Relaxed surfaces of Cs3Bi2Br9 (P-3m1)

Miller indices refer to the conventional cell with roughly a = 8.0 Å, c = 9.9 Å. A slab's termination, or an adsorbate's site, needn't be the most stable one. Unless it was free, the lattice is the bulk crystal's, which may come from another functional.

A (0001) slab (4 Bi, 18 Br and 6 Cs atoms), relaxed in r2SCAN+rVV10 with the first 10 atoms held:
28
Lattice="7.8961 0 0 -3.948 6.8382 0 0 0 32.8555" pbc="T T F"
Bi 3.948 2.279 13.422
Cs 0 4.559 14.82
Br 1.94 1.12 14.867
Br 5.956 1.12 14.867
Br 3.948 4.598 14.867
Br 0 2.24 17.988
Cs 3.948 2.279 18.035
Br -2.008 5.718 17.988
Br 2.008 5.718 17.988
Bi 0 4.559 19.434
Br 0 2.201 8.204
Br -2.042 5.738 8.204
Br 2.042 5.738 8.204
Cs 3.948 2.279 8.544
Bi 0 4.559 9.565
Br -1.955 3.43 11.543
Br 1.955 3.43 11.543
Br 0 6.817 11.543
Cs 0 0 11.55
Cs 0 0 21.305
Br 3.948 0.021 21.313
Br 1.993 3.408 21.313
Br 5.903 3.408 21.313
Bi 3.948 2.279 23.29
Cs 0 4.559 24.312
Br 1.906 1.101 24.652
Br 5.99 1.101 24.652
Br 3.948 4.637 24.652

A (0001) slab (6 Bi, 27 Br and 9 Cs atoms), relaxed in r2SCAN+rVV10 with the first 14 atoms held:
42
Lattice="7.8961 0 0 -3.948 6.8382 0 0 0 42.6539" pbc="T T F"
Br 0 2.24 17.988
Cs 3.948 2.279 18.035
Br -2.008 5.718 17.988
Br 2.008 5.718 17.988
Bi 0 4.559 19.434
Cs 0 0 21.327
Br 3.948 0 21.327
Br -1.974 3.419 21.327
Br 1.974 3.419 21.327
Bi 3.948 2.279 23.22
Cs 0 4.559 24.619
Br 1.94 1.12 24.665
Br 5.956 1.12 24.665
Br 3.948 4.598 24.665
Br 0 2.201 8.204
Br -2.042 5.738 8.204
Br 2.042 5.738 8.204
Cs 3.948 2.279 8.544
Bi 0 4.559 9.565
Br -1.955 3.43 11.543
Br 1.955 3.43 11.543
Br 0 6.817 11.543
Cs 0 0 11.55
Bi 3.948 2.279 13.422
Cs 0 4.559 14.82
Br 1.94 1.12 14.867
Br 5.956 1.12 14.867
Br 3.948 4.598 14.867
Br 0 2.24 27.787
Cs 3.948 2.279 27.833
Br -2.008 5.718 27.787
Br 2.008 5.718 27.787
Bi 0 4.559 29.232
Cs 0 0 31.104
Br 3.948 0.021 31.111
Br 1.993 3.408 31.111
Br 5.903 3.408 31.111
Bi 3.948 2.279 33.088
Cs 0 4.559 34.11
Br 1.906 1.101 34.45
Br 5.99 1.101 34.45
Br 3.948 4.637 34.45
